Relaxed point defects in TiSe3TeLi3Na (Pnma)

Each is one defect in a periodic cell, named by the atoms that it adds and removes. Nearby atoms may have rearranged, and its site needn't be the most stable one. Unless it was free, the lattice is the bulk crystal's, which may come from another functional.

Se in place of one Li atom (Li23Na8Se25Te8Ti8, charge -3), relaxed in r2SCAN+rVV10:
72
Lattice="0 8.693 -7.0482 0 8.693 7.0482 14.6208 0 0" pbc="T T T"
Li 12.017 8.684 -5.915
Se 2.341 8.758 -5.228
Se 9.554 8.912 -5.128
Te 13.573 10.863 -5.101
Se 6.138 6.469 -5.008
Li 8.732 6.515 -4.555
Li 4.681 8.534 -4.45
Ti 8.407 10.868 -4.415
Li 10.16 4.279 -2.649
Ti 6.094 6.456 -2.612
Na 14.275 9.211 -2.58
Na 14.276 12.52 -2.58
Li 10.263 9.272 -2.535
Li 5.721 10.868 -2.53
Li 10.264 12.46 -2.535
Se 12.012 7.504 -2.366
Se 12.015 14.226 -2.359
Se 8.208 10.868 -2.058
Se 5.027 4.451 -1.879
Se 5.018 8.446 -1.876
Se 5.015 13.289 -1.877
Te 1.215 6.467 -1.779
Te 8.573 6.49 -1.767
Se 11.911 10.864 -1.58
Se 12.345 4.036 -1.468
Se 1.731 10.863 -1.388
Se 1.519 2.17 -1.256
Ti 13.295 6.183 -1.021
Ti 13.297 15.548 -1.015
Li 13.706 2.17 -0.761
Li 2.708 4.361 -0.75
Li 2.721 8.601 -0.803
Li 2.719 13.128 -0.803
Na 7.364 0.044 -0.036
Na 7.365 4.301 -0.033
Na 7.366 8.699 -0.041
Na 7.364 13.035 -0.041
Li 11.927 8.945 0.087
Li 11.929 12.783 0.088
Ti 1.43 10.864 0.986
Ti 1.451 2.173 1.135
Li 12.018 4.35 1.126
Li 1.094 6.476 1.099
Li 1.1 15.26 1.104
Se 13.129 6.708 1.29
Se 13.136 15.026 1.297
Te 13.559 10.864 1.614
Te 5.933 2.178 1.684
Se 2.323 8.742 1.732
Te 6.116 10.868 1.738
Se 2.322 12.986 1.732
Se 2.335 4.286 1.817
Se 9.725 8.881 1.807
Se 9.726 12.856 1.807
Se 9.557 4.128 1.921
Se 6.137 6.568 2.039
Li 8.731 6.525 2.489
Li 4.675 4.509 2.598
Li 4.658 8.636 2.59
Ti 8.651 10.868 2.556
Li 4.656 13.099 2.592
Na 14.43 8.637 3.399
Na 14.426 13.097 3.393
Ti 6.094 6.583 4.435
Li 10.157 8.762 4.4
Li 6.065 10.868 4.524
Se 8.619 10.869 4.938
Se 5.029 8.589 5.167
Te 8.573 6.548 5.277
Te 1.218 6.573 5.273
Se 12.339 8.999 5.588
Li 2.714 8.678 6.302

Se in place of one Li atom (Li23Na8Se25Te8Ti8, charge +2, atomic moments summing to 0.6 μB), loosely relaxed in r2SCAN+rVV10:
72
Lattice="0 8.693 -7.0482 0 8.693 7.0482 14.6208 0 0" pbc="T T T"
Na 7.423 8.582 -6.947
Li 11.973 8.627 -6.122
Se 2.311 8.831 -5.384
Te 13.384 10.854 -5.286
Se 9.653 8.806 -5.145
Se 6.086 6.448 -4.96
Li 8.652 6.494 -4.513
Li 4.66 8.588 -4.463
Ti 8.601 10.823 -4.46
Na 14.559 8.607 -3.589
Na -0.001 4.349 -3.516
Ti 6.098 6.53 -2.569
Li 10.005 8.741 -2.597
Li 6.035 10.827 -2.565
Li 10.033 12.907 -2.649
Li 9.98 4.242 -2.514
Se 8.574 10.845 -2.066
Se 5.062 8.561 -1.878
Se 5.058 13.137 -1.859
Se 4.991 4.576 -1.774
Te 8.576 15.169 -1.79
Se 12.333 4.508 -1.654
Te 1.25 6.526 -1.741
Te 8.585 6.51 -1.726
Se 12.316 8.524 -1.653
Se 12.295 13.215 -1.641
Se 1.267 2.165 -1.464
Se 1.206 10.935 -1.549
Li 2.669 8.827 -1.209
Li 13.252 10.866 -1.127
Li 13.313 2.178 -1.032
Li 2.665 13.018 -1.003
Li 2.644 4.272 -0.872
Ti 13.358 6.524 -0.915
Ti 13.349 15.217 -0.919
Na 7.366 8.774 -0.073
Na 7.43 12.941 -0.14
Na 7.368 4.338 0.023
Ti 1.194 10.96 0.809
Ti 1.255 2.145 0.931
Li 11.989 4.404 0.912
Li 11.919 8.616 0.892
Li 11.887 13.128 0.911
Li 1.271 6.357 1.042
Li 1.28 15.25 1.014
Se 2.26 8.823 1.415
Se 13.359 6.541 1.475
Se 13.348 15.194 1.464
Se 2.275 12.899 1.579
Te 6.102 2.126 1.699
Se 2.3 4.143 1.687
Te 13.367 10.874 1.707
Se 9.659 4.124 1.856
Se 9.558 8.846 1.906
Te 5.892 11.006 1.855
Se 9.502 12.759 1.93
Se 6.145 6.343 2.065
Li 8.717 6.448 2.448
Li 4.616 4.303 2.609
Se 4.404 8.986 2.733
Ti 8.521 10.781 2.736
Li 4.435 13.303 2.777
Na 14.564 4.382 3.491
Na 14.568 8.711 3.532
Ti 6.104 6.421 4.432
Li 10.019 8.711 4.48
Li 5.974 10.971 4.865
Se 8.557 10.789 5.092
Te 1.232 6.541 5.251
Se 5.046 8.497 5.253
Se 12.318 8.543 5.414
Li 2.599 8.747 6.161

Se in place of one Li atom (Li23Na8Se25Te8Ti8, charge -2, atomic moments summing to 0.7 μB), relaxed in r2SCAN+rVV10:
72
Lattice="0 8.693 -7.0482 0 8.693 7.0482 14.6208 0 0" pbc="T T T"
Li 11.964 8.627 -5.975
Se 2.268 8.804 -5.254
Te 13.444 10.862 -5.235
Se 9.543 8.91 -5.137
Se 6.115 6.473 -5.034
Li 8.704 6.512 -4.602
Li 4.639 8.535 -4.491
Ti 8.379 10.868 -4.461
Na 14.543 4.396 -3.52
Na 14.619 9.042 -3.021
Na 14.618 12.689 -3.024
Li 10.099 4.28 -2.673
Ti 6.098 6.475 -2.641
Li 5.684 10.867 -2.579
Li 10.064 9.208 -2.537
Li 10.065 12.527 -2.537
Se 8.165 10.868 -2.091
Se 12.128 7.949 -2.043
Se 12.13 13.783 -2.042
Se 5.042 4.474 -1.882
Se 4.997 8.453 -1.918
Se 4.994 13.28 -1.918
Te 8.597 6.531 -1.815
Te 1.26 6.5 -1.698
Se 12.01 10.865 -1.731
Te 1.258 15.236 -1.697
Se 12.323 4.272 -1.519
Se 1.406 2.171 -1.352
Se 1.641 10.865 -1.358
Li 13.507 2.171 -0.931
Ti 13.345 6.347 -0.896
Ti 13.345 15.386 -0.895
Li 2.705 4.32 -0.79
Li 2.75 8.65 -0.759
Li 2.747 13.083 -0.759
Na 7.368 4.336 -0.055
Na 7.312 8.699 -0.05
Na 7.312 13.033 -0.05
Li 11.998 9 0.38
Li 12 12.729 0.379
Ti 1.323 2.172 1.034
Ti 1.4 10.865 1.007
Li 11.966 4.408 1.071
Li 1.16 6.508 1.151
Li 1.16 15.228 1.154
Se 13.204 6.667 1.455
Se 13.205 15.064 1.456
Te 5.916 2.175 1.632
Te 6.107 10.867 1.743
Se 2.263 4.237 1.793
Se 2.339 8.779 1.768
Se 9.704 8.877 1.779
Te 13.545 10.864 1.786
Se 9.706 12.857 1.78
Se 2.337 12.952 1.768
Se 9.545 4.131 1.911
Se 6.115 6.564 2.013
Li 8.703 6.528 2.446
Ti 8.639 10.868 2.539
Li 4.635 4.506 2.556
Li 4.675 8.644 2.603
Li 4.673 13.09 2.604
Na 14.546 8.645 3.531
Ti 6.096 6.564 4.407
Li 10.096 8.758 4.376
Li 6.065 10.868 4.539
Se 8.629 10.868 4.925
Te 8.593 6.505 5.234
Se 5.043 8.566 5.166
Se 12.318 8.766 5.532
Li 2.71 8.719 6.261
Na 7.368 8.703 6.994

Se in place of one Ti atom (Li24Na8Se25Te8Ti7, charge +2), relaxed in r2SCAN+rVV10:
72
Lattice="0 8.693 -7.0482 0 8.693 7.0482 14.6208 0 0" pbc="T T T"
Li 11.695 8.665 -6.186
Se 2.334 8.989 -5.221
Se 9.458 8.395 -5.107
Te 6.23 10.766 -5.135
Se 5.988 6.4 -4.874
Li 8.489 6.191 -4.4
Li 4.708 8.544 -4.309
Ti 8.712 10.498 -4.343
Na 14.575 4.643 -3.758
Na 14.558 9.016 -3.574
Li 10.055 4.148 -2.601
Li 10.032 8.401 -2.555
Ti 6.019 6.385 -2.49
Li 9.973 12.821 -2.437
Li 6.121 10.781 -2.318
Te 1.331 6.735 -1.956
Se 8.723 10.605 -1.991
Se 5.07 13.116 -1.853
Se 4.975 4.339 -1.797
Se 12.427 4.642 -1.774
Se 5.064 8.443 -1.768
Te 8.603 15.126 -1.796
Se 12.362 8.665 -1.707
Te 8.536 6.305 -1.632
Se 1.165 10.972 -1.518
Se 12.246 13.415 -1.547
Li 2.57 4.479 -1.264
Se 1.301 2.216 -1.241
Ti 13.466 6.673 -1.056
Li 2.714 8.958 -0.973
Li 13.235 11.053 -1.011
Li 2.684 12.997 -1.012
Ti 13.371 15.404 -0.919
Li 13.265 2.369 -0.777
Na 7.317 4.068 -0.063
Na 7.401 8.601 0.036
Na 7.252 17.236 0.014
Na 7.295 13.088 0.111
Se 2.805 2.234 0.573
Li 11.892 4.866 0.638
Li 12.023 8.747 0.848
Li 1.433 6.653 0.875
Ti 1.245 10.963 0.875
Li 1.365 15.273 0.894
Li 11.979 13.335 1.021
Se 13.491 6.64 1.336
Se 13.443 15.499 1.469
Se 2.32 8.959 1.608
Se 2.319 12.977 1.574
Te 6.115 10.791 1.743
Te 13.382 10.997 1.778
Se 9.957 3.815 1.922
Se 2.254 4.119 1.867
Se 9.722 8.813 1.866
Se 9.659 12.792 1.882
Te 12.237 2.517 2.012
Se 6.129 6.391 2.031
Li 8.619 6.67 2.516
Li 4.68 8.535 2.526
Ti 8.61 10.79 2.616
Li 4.707 4.338 2.655
Li 4.609 12.965 2.658
Na 14.511 8.65 3.337
Na 14.335 4.413 3.425
Ti 6.091 6.428 4.423
Li 10.054 8.711 4.445
Li 6.032 10.756 4.524
Se 8.591 10.764 5.008
Te 1.206 6.51 5.137
Se 5.033 8.454 5.136
Se 12.386 8.758 5.416
Li 2.648 8.651 5.776

Se in place of one Ti atom (Li24Na8Se25Te8Ti7, charge -2), loosely relaxed in r2SCAN+rVV10:
72
Lattice="0 8.693 -7.0482 0 8.693 7.0482 14.6208 0 0" pbc="T T T"
Li 11.924 8.734 -5.951
Se 2.424 8.398 -5.329
Se 9.452 8.779 -5.319
Se 6.112 6.476 -5.023
Li 8.642 6.472 -4.589
Ti 8.579 10.867 -4.562
Te 12.813 10.863 -4.582
Li 4.681 8.58 -4.475
Na 0.076 8.702 -3.717
Li 10.087 8.811 -2.806
Li 10.089 12.923 -2.809
Ti 6.102 6.522 -2.646
Li 10.092 4.23 -2.486
Li 6.031 10.868 -2.538
Se 8.604 10.869 -2.17
Se 5.007 4.539 -1.933
Se 5.077 8.533 -1.888
Se 5.076 13.201 -1.888
Te 1.167 6.516 -1.775
Te 8.596 6.525 -1.813
Se 1.554 2.172 -1.61
Se 12.236 8.348 -1.632
Se 1.326 10.867 -1.593
Li 13.241 10.863 -1.606
Se 12.238 13.385 -1.633
Se 12.411 4.272 -1.446
Li 2.669 8.726 -1.019
Li 2.667 13.012 -1.019
Ti 13.312 6.399 -0.861
Ti 13.314 15.337 -0.867
Li 2.7 4.403 -0.816
Li 13.934 2.171 -0.203
Na 7.198 4.419 -0.03
Na 7.423 8.73 -0.049
Na 7.422 13.003 -0.049
Na 7.197 17.315 -0.029
Se 2.042 2.166 0.839
Ti 1.245 10.867 0.778
Li 11.959 8.609 0.876
Li 11.961 13.128 0.875
Li 1.202 6.646 1.02
Li 1.199 15.085 1.011
Li 11.927 4.306 1.102
Se 13.294 6.531 1.522
Se 13.294 15.208 1.518
Se 2.298 8.892 1.575
Te 13.373 10.869 1.577
Se 2.295 12.842 1.578
Te 6.039 2.174 1.728
Se 9.454 4.261 1.727
Se 2.411 4.624 1.729
Te 6.104 10.869 1.757
Se 9.659 8.882 1.941
Se 9.662 12.853 1.943
Se 6.11 6.56 2.023
Li 8.641 6.566 2.457
Li 4.675 4.46 2.573
Li 4.611 8.605 2.551
Li 4.607 13.13 2.554
Ti 8.576 10.868 2.656
Na 0.065 4.34 3.338
Na 0.002 8.859 3.615
Na 0.001 12.875 3.616
Ti 6.101 6.517 4.4
Li 10.086 8.809 4.559
Li 5.948 10.868 4.57
Se 8.523 10.869 5.029
Se 5.01 8.502 5.112
Te 8.59 6.513 5.233
Te 1.167 6.53 5.266
Se 12.406 8.768 5.595
Li 2.705 8.636 6.225

Se in place of one Ti atom (Li24Na8Se25Te8Ti7, charge +1, atomic moments summing to 0.6 μB), relaxed in r2SCAN+rVV10:
72
Lattice="0 8.693 -7.0482 0 8.693 7.0482 14.6208 0 0" pbc="T T T"
Li 11.833 8.696 -6.153
Se 2.269 9.013 -5.229
Te 6.107 10.77 -5.189
Se 9.523 8.636 -5.137
Te 12.817 11.03 -5.108
Se 6.026 6.413 -4.925
Li 8.576 6.336 -4.496
Li 4.67 8.53 -4.352
Ti 8.619 10.704 -4.381
Na 14.554 4.618 -3.719
Na 14.451 8.955 -3.588
Li 10.043 4.167 -2.583
Li 9.954 8.582 -2.583
Li 9.974 12.859 -2.555
Ti 6.05 6.404 -2.538
Li 6.045 10.779 -2.379
Se 8.62 10.731 -2.005
Te 1.255 6.742 -1.928
Se 5.054 13.135 -1.85
Se 5.01 4.37 -1.814
Se 5.043 8.435 -1.799
Se 12.402 4.589 -1.71
Te 8.559 6.368 -1.702
Te 8.593 15.139 -1.749
Se 12.275 8.623 -1.642
Se 12.256 13.354 -1.604
Se 1.197 10.958 -1.49
Se 1.345 2.243 -1.311
Li 2.609 4.546 -1.225
Li 13.247 10.994 -1.051
Ti 13.387 6.635 -0.997
Li 2.702 8.926 -0.968
Li 2.688 13.002 -0.98
Ti 13.359 15.341 -0.941
Li 13.338 2.308 -0.782
Na 7.368 4.163 0.014
Na 7.369 8.59 0.047
Na 7.259 17.258 0.039
Na 7.338 12.99 0.057
Se 2.801 2.236 0.548
Li 11.921 4.637 0.798
Li 1.358 6.675 0.874
Li 11.974 8.709 0.91
Ti 1.254 10.953 0.895
Li 1.342 15.267 0.905
Li 11.959 13.26 0.957
Se 13.447 6.601 1.389
Se 13.421 15.385 1.443
Se 2.324 8.941 1.622
Se 2.319 12.972 1.605
Se 2.301 4.176 1.789
Te 6.111 10.787 1.772
Te 13.388 10.968 1.774
Se 9.705 4.014 1.905
Se 9.668 8.764 1.913
Se 9.658 12.792 1.901
Se 6.12 6.426 2.059
Li 8.684 6.44 2.5
Li 4.725 4.361 2.648
Li 4.677 8.545 2.562
Ti 8.613 10.779 2.635
Li 4.639 12.986 2.642
Na 14.455 4.354 3.449
Na 14.514 8.622 3.355
Ti 6.093 6.451 4.446
Li 10.029 8.693 4.479
Li 6.047 10.774 4.56
Se 8.595 10.778 5.023
Te 1.219 6.502 5.156
Se 5.028 8.475 5.163
Se 12.389 8.7 5.397
Li 2.639 8.656 5.791

Se in place of one Ti atom (Li24Na8Se25Te8Ti7, charge -1, atomic moments summing to 0.6 μB), loosely relaxed in r2SCAN+rVV10:
72
Lattice="0 8.693 -7.0482 0 8.693 7.0482 14.6208 0 0" pbc="T T T"
Li 11.983 8.697 -6.041
Se 2.393 8.447 -5.294
Se 9.563 8.846 -5.214
Se 6.119 6.498 -5.004
Te 13.192 10.863 -4.959
Li 8.665 6.502 -4.573
Ti 8.55 10.868 -4.466
Li 4.684 8.589 -4.45
Na 0.057 8.617 -3.635
Li 9.99 8.763 -2.66
Li 9.99 12.972 -2.661
Li 10.056 4.241 -2.564
Ti 6.099 6.51 -2.623
Li 6 10.867 -2.48
Se 8.578 10.869 -2.079
Se 5.012 4.516 -1.909
Se 5.06 8.516 -1.87
Se 5.06 13.218 -1.87
Te 1.195 6.487 -1.757
Te 8.6 6.499 -1.774
Se 12.295 8.451 -1.709
Se 12.294 13.279 -1.709
Se 12.377 4.376 -1.563
Se 1.337 10.866 -1.569
Se 1.478 2.172 -1.479
Li 13.336 10.863 -1.38
Li 2.674 8.724 -0.996
Li 2.673 13.011 -0.998
Ti 13.328 6.463 -0.919
Ti 13.329 15.27 -0.923
Li 2.727 4.375 -0.767
Li 13.608 2.171 -0.684
Na 7.271 4.367 -0.014
Na 7.365 8.689 -0.013
Na 7.365 13.046 -0.012
Na 7.268 17.367 -0.014
Li 11.938 8.643 0.828
Ti 1.265 10.867 0.81
Li 11.941 13.09 0.827
Se 1.767 2.168 0.963
Li 11.986 4.341 1.01
Li 1.214 6.635 1.018
Li 1.212 15.096 1.01
Se 13.297 6.558 1.462
Se 13.297 15.178 1.459
Se 2.306 8.881 1.599
Te 13.382 10.867 1.609
Se 2.305 12.853 1.601
Te 6.039 2.177 1.76
Se 9.565 4.196 1.834
Se 2.381 4.582 1.769
Te 6.086 10.869 1.751
Se 9.646 8.871 1.897
Se 9.649 12.866 1.898
Se 6.118 6.539 2.042
Li 8.664 6.539 2.474
Li 4.679 4.453 2.599
Li 4.632 8.604 2.564
Ti 8.577 10.869 2.621
Li 4.629 13.131 2.566
Na 0.041 4.42 3.421
Na 14.592 8.755 3.518
Na 14.596 12.983 3.522
Ti 6.097 6.53 4.423
Li 10.052 8.8 4.483
Li 5.978 10.868 4.552
Se 8.549 10.869 5
Se 5.014 8.525 5.137
Te 8.598 6.54 5.273
Te 1.192 6.558 5.284
Se 12.373 8.663 5.482
Li 2.727 8.663 6.27

Te in place of one Na atom (Li24Na7Se24Te9Ti8, charge +1), loosely relaxed in r2SCAN+rVV10:
72
Lattice="0 8.693 -7.0482 0 8.693 7.0482 14.6208 0 0" pbc="T T T"
Li 11.807 8.466 -6.344
Te 13.373 10.74 -5.374
Se 2.208 8.872 -5.332
Te 6.023 10.863 -5.279
Se 9.61 8.883 -5.184
Se 6.069 6.533 -4.995
Li 8.646 6.528 -4.596
Li 4.655 8.61 -4.407
Ti 8.524 10.865 -4.441
Na 14.369 4.545 -3.609
Te 0.006 8.687 -3.517
Na 0.24 12.843 -3.454
Li 10.004 4.265 -2.616
Ti 6.09 6.52 -2.614
Li 9.961 8.776 -2.646
Li 9.946 12.955 -2.623
Li 5.969 10.859 -2.458
Se 8.547 10.853 -2.064
Se 5.056 4.508 -1.88
Se 5.004 8.505 -1.867
Se 12.377 12.977 -1.924
Se 5.008 13.207 -1.875
Te 8.596 6.522 -1.775
Te 8.554 15.203 -1.766
Te 1.231 6.639 -1.679
Se 12.407 8.508 -1.722
Te 1.196 15.178 -1.75
Se 1.252 2.134 -1.528
Se 12.333 4.438 -1.492
Li 13.268 2.005 -1.202
Se 1.572 11.099 -1.228
Li 2.72 4.22 -1.093
Li 13.608 10.835 -1.063
Ti 13.253 15.058 -1.112
Ti 13.355 6.465 -0.826
Li 2.8 8.913 -0.716
Li 2.835 13.228 -0.598
Na 7.321 0.018 -0.008
Na 7.311 4.348 -0.004
Na 7.301 8.678 -0.006
Na 7.312 13.041 -0.005
Li 11.781 12.848 0.586
Ti 1.27 2.223 0.819
Li 11.972 8.702 1.018
Li 11.892 4.474 1.089
Ti 1.367 11.015 1.102
Li 1.008 15.237 1.053
Li 1.351 6.682 1.196
Se 13.043 14.978 1.215
Se 2.284 4.251 1.488
Se 13.364 6.555 1.524
Te 13.416 10.897 1.739
Se 9.602 8.855 1.826
Se 2.359 8.953 1.813
Te 6.062 10.878 1.757
Se 9.557 4.183 1.876
Se 9.61 12.874 1.868
Se 2.238 13.097 1.913
Se 6.042 6.522 2.071
Li 8.604 6.533 2.473
Li 4.613 4.428 2.609
Ti 8.563 10.868 2.585
Li 4.668 13.126 2.617
Li 4.699 8.643 2.653
Na 0 8.696 3.519
Li 9.916 8.744 4.386
Ti 6.052 6.52 4.454
Li 6.01 10.854 4.566
Se 8.574 10.866 4.968
Se 12.258 8.429 5.226
Se 5.013 8.531 5.215
Li 2.642 8.677 6.029

Te in place of one Na atom (Li24Na7Se24Te9Ti8, charge +3), loosely relaxed in r2SCAN+rVV10:
72
Lattice="0 8.693 -7.0482 0 8.693 7.0482 14.6208 0 0" pbc="T T T"
Li 11.795 8.598 -6.123
Se 13.533 6.639 -5.369
Se 2.249 8.94 -5.225
Se 9.565 8.871 -5.168
Te 13.358 10.875 -5.201
Se 6.029 6.516 -5.017
Li 8.599 6.51 -4.61
Li 4.777 8.642 -4.403
Ti 8.541 10.887 -4.419
Te 14.619 8.694 -3.544
Li 9.84 8.745 -2.656
Li 9.923 4.254 -2.632
Ti 6.078 6.499 -2.639
Li 9.95 13.009 -2.544
Li 6.02 10.879 -2.446
Se 8.59 10.872 -2.04
Se 5.03 4.485 -1.943
Te 1.272 6.508 -1.882
Se 12.372 8.449 -1.857
Se 5.056 8.516 -1.891
Se 5.03 13.203 -1.891
Te 8.576 6.495 -1.78
Se 12.354 4.413 -1.695
Se 1.093 10.743 -1.705
Se 12.332 13.37 -1.459
Se 1.264 2.213 -1.405
Li 13.301 2.11 -1.075
Li 13.131 10.955 -1.08
Li 2.719 12.926 -1.12
Ti 13.357 6.401 -0.974
Li 2.82 8.779 -0.952
Li 2.89 4.159 -0.848
Ti 13.473 15.32 -0.805
Na 7.306 0.048 -0.022
Na 7.311 4.35 -0.003
Na 7.32 8.644 0.01
Na 7.312 13.043 -0.006
Li 11.715 4.535 0.809
Ti 1.157 10.752 0.779
Ti 1.258 2.292 0.94
Li 11.898 8.591 0.948
Li 1.312 6.579 1.037
Li 1.497 15.118 1.048
Li 11.899 13.144 1.094
Se 13.347 6.476 1.376
Se 2.29 12.705 1.437
Se 2.275 8.842 1.564
Se 2.26 4.278 1.663
Te 6.081 10.842 1.734
Te 13.328 10.82 1.703
Te 6.044 2.2 1.77
Se 9.593 4.206 1.936
Se 9.629 8.832 1.866
Se 9.592 12.882 1.874
Se 6.047 6.535 2.061
Li 8.598 6.543 2.501
Li 4.67 13.071 2.535
Li 4.692 4.443 2.613
Li 4.662 8.635 2.596
Ti 8.571 10.849 2.591
Na 14.611 8.689 3.494
Na 0.105 12.899 3.462
Na 14.501 4.493 3.563
Ti 6.052 6.539 4.442
Li 9.957 8.752 4.434
Li 6.026 10.844 4.534
Se 8.576 10.853 4.975
Se 4.996 8.555 5.167
Te 8.538 6.547 5.298
Te 1.293 6.564 5.311
Se 12.345 8.535 5.457
Li 2.716 8.796 6.055

Te in place of one Na atom (Li24Na7Se24Te9Ti8, charge -1), loosely relaxed in r2SCAN+rVV10:
72
Lattice="0 8.693 -7.0482 0 8.693 7.0482 14.6208 0 0" pbc="T T T"
Li 11.909 8.625 -6.266
Se 2.461 8.915 -5.634
Te 13.457 10.709 -5.272
Se 9.596 8.881 -5.213
Se 6.088 6.539 -5.045
Li 8.657 6.527 -4.618
Li 4.65 8.628 -4.49
Ti 8.557 10.895 -4.489
Na 0.116 12.939 -3.581
Na 14.505 4.534 -3.5
Te 0.167 7.679 -3.069
Ti 6.07 6.534 -2.661
Li 9.974 12.954 -2.662
Li 10.057 4.308 -2.621
Li 9.931 8.813 -2.647
Li 5.946 10.872 -2.535
Se 8.5 10.899 -2.106
Se 5.098 4.493 -1.942
Se 4.998 8.527 -1.915
Se 12.333 13.058 -1.884
Se 4.974 13.214 -1.918
Te 8.548 6.539 -1.823
Se 1.153 2.119 -1.587
Se 12.321 4.633 -1.546
Se 1.431 11.001 -1.334
Te 1.56 6.295 -1.184
Se 11.912 8.607 -1.22
Li 13.431 10.684 -1.16
Li 2.825 3.927 -1.132
Ti 13.21 15.153 -1.138
Li 13.239 2.213 -1.049
Ti 13.361 6.721 -0.921
Li 2.702 8.814 -0.755
Li 2.687 13.168 -0.768
Na 7.318 8.731 -0.053
Na 7.355 4.349 -0.039
Na 7.298 13.041 -0.036
Li 11.837 12.922 0.62
Ti 1.266 2.141 0.811
Li 12.13 4.438 1.033
Ti 1.3 11.032 1.019
Li 1.028 15.419 1.138
Se 13.033 15.082 1.182
Li 11.962 8.572 1.259
Se 2.342 4.189 1.459
Li 1.338 6.686 1.523
Se 13.453 6.565 1.576
Te 6.064 2.196 1.711
Te 6.061 10.896 1.747
Te 13.402 10.948 1.741
Se 9.649 4.182 1.824
Se 2.361 9.045 1.828
Se 9.612 12.873 1.847
Se 2.237 13.113 1.76
Se 9.534 8.86 1.914
Se 6.065 6.51 2.021
Li 4.603 4.418 2.547
Li 8.633 6.49 2.454
Li 4.707 8.637 2.576
Ti 8.553 10.89 2.613
Li 4.622 13.151 2.553
Na 14.564 8.76 3.529
Ti 6.05 6.51 4.405
Li 9.892 8.776 4.459
Li 6.023 10.85 4.547
Se 8.565 10.912 4.999
Se 5.029 8.525 5.134
Te 1.158 6.525 5.255
Te 8.546 6.495 5.259
Se 12.232 8.56 5.275
Li 2.623 8.754 5.939
Na 7.302 8.677 7.029

Te in place of one Na atom (Li24Na7Se24Te9Ti8, charge -3), loosely relaxed in r2SCAN+rVV10:
72
Lattice="0 8.693 -7.0482 0 8.693 7.0482 14.6208 0 0" pbc="T T T"
Se 3.354 9.149 -6.638
Li 12.026 8.604 -5.992
Te 13.418 10.788 -5.287
Se 9.575 8.784 -5.162
Te 6.102 10.831 -5.166
Se 6.014 6.537 -4.924
Li 8.564 6.519 -4.499
Ti 8.585 10.825 -4.386
Li 4.23 8.582 -4.342
Te 1.473 8.866 -3.956
Na 0.092 12.83 -3.512
Na 14.494 4.403 -3.43
Li 9.946 4.28 -2.578
Li 10.009 8.72 -2.579
Li 9.988 12.95 -2.584
Ti 5.997 6.525 -2.531
Li 5.984 10.867 -2.412
Se 8.583 10.846 -1.985
Se 4.961 13.222 -1.898
Se 4.934 4.498 -1.816
Te 8.528 6.487 -1.717
Se 4.994 8.529 -1.738
Se 12.311 13.1 -1.707
Se 0.984 2.202 -1.584
Se 12.262 8.513 -1.564
Se 12.181 4.492 -1.549
Te 1.095 6.425 -1.496
Se 1.343 11.115 -1.283
Li 2.46 8.813 -1.066
Li 13.42 10.742 -1.15
Li 13.231 2.185 -0.92
Li 2.509 4.136 -0.918
Ti 13.297 15.161 -0.941
Ti 13.254 6.491 -0.772
Li 2.687 13.19 -0.719
Na 7.299 4.263 0.028
Na 7.364 8.717 -0.007
Na 7.249 13.114 0.003
Na 7.06 17.276 0.074
Li 11.907 13.048 0.811
Ti 1.459 1.895 0.922
Li 12.026 4.295 1.032
Li 11.938 8.658 0.954
Ti 1.287 10.984 1.064
Li 1.423 15.635 1.11
Li 1.193 6.436 1.238
Se 13.305 15.1 1.418
Se 2.302 4.073 1.642
Se 13.21 6.526 1.637
Se 2.27 8.869 1.725
Te 6.027 10.91 1.726
Te 13.347 10.915 1.745
Se 2.247 13.066 1.811
Se 9.629 4.145 1.902
Se 6.14 6.388 1.884
Se 9.584 8.886 1.92
Se 9.578 12.901 1.888
Li 4.697 8.494 2.295
Li 8.686 6.482 2.433
Li 4.577 4.358 2.563
Ti 8.514 10.896 2.621
Li 4.576 13.153 2.67
Na 14.436 8.732 3.547
Ti 6.113 6.461 4.283
Li 9.926 8.799 4.501
Li 5.929 10.915 4.539
Se 5.117 8.511 4.81
Se 8.482 10.892 5.011
Te 1.164 6.536 5.24
Li 2.575 9.002 5.172
Te 8.568 6.525 5.272
Se 12.205 8.502 5.464

Te in place of one Na atom (Li24Na7Se24Te9Ti8, charge +2, atomic moments summing to 0.7 μB), loosely relaxed in r2SCAN+rVV10:
72
Lattice="0 8.693 -7.0482 0 8.693 7.0482 14.6208 0 0" pbc="T T T"
Li 11.813 8.506 -6.227
Se 2.218 8.882 -5.284
Te 13.373 10.822 -5.277
Se 9.593 8.885 -5.188
Se 6.059 6.529 -5.011
Li 8.63 6.525 -4.612
Li 4.716 8.621 -4.408
Ti 8.523 10.876 -4.439
Te 14.618 8.694 -3.54
Na 0.098 13.02 -3.473
Li 9.902 8.767 -2.663
Li 9.961 4.263 -2.639
Ti 6.095 6.512 -2.632
Li 9.927 12.981 -2.595
Li 5.989 10.863 -2.458
Se 8.559 10.86 -2.06
Se 5.057 4.498 -1.916
Se 5.025 8.504 -1.883
Se 5.02 13.201 -1.884
Te 8.595 6.513 -1.784
Te 1.255 6.564 -1.798
Se 12.401 8.501 -1.789
Se 12.335 13.165 -1.751
Te 1.246 15.217 -1.737
Se 12.338 4.433 -1.59
Se 1.253 2.171 -1.468
Se 1.35 10.961 -1.43
Li 13.276 2.054 -1.138
Li 13.388 10.925 -1.06
Li 2.82 4.185 -0.969
Ti 13.342 15.17 -0.976
Ti 13.353 6.441 -0.899
Li 2.807 8.877 -0.841
Li 2.784 13.07 -0.811
Na 7.312 0.043 -0.028
Na 7.31 4.351 -0.01
Na 7.311 8.652 -0.003
Na 7.311 13.045 -0.011
Li 11.834 13.005 0.79
Ti 1.265 2.247 0.878
Li 11.799 4.503 0.945
Li 11.933 8.654 0.981
Ti 1.277 10.904 0.956
Li 1.232 15.15 1.038
Li 1.343 6.634 1.113
Se 13.366 6.519 1.446
Se 13.271 15.113 1.407
Se 2.28 4.255 1.566
Se 2.318 8.899 1.682
Te 6.078 10.855 1.737
Te 13.368 10.858 1.714
Se 2.283 12.91 1.73
Te 6.027 2.181 1.762
Se 9.615 8.838 1.841
Se 9.562 4.198 1.896
Se 9.599 12.88 1.863
Se 6.038 6.528 2.066
Li 8.594 6.539 2.487
Li 4.656 4.432 2.617
Li 4.675 8.642 2.621
Ti 8.569 10.857 2.579
Li 4.692 13.099 2.575
Na 0 8.697 3.513
Na 14.524 13.058 3.459
Ti 6.049 6.53 4.448
Li 9.944 8.747 4.407
Li 6.024 10.849 4.54
Se 8.581 10.861 4.961
Se 5.002 8.549 5.186
Te 8.545 6.532 5.288
Se 12.302 8.481 5.345
Li 2.683 8.727 6.042
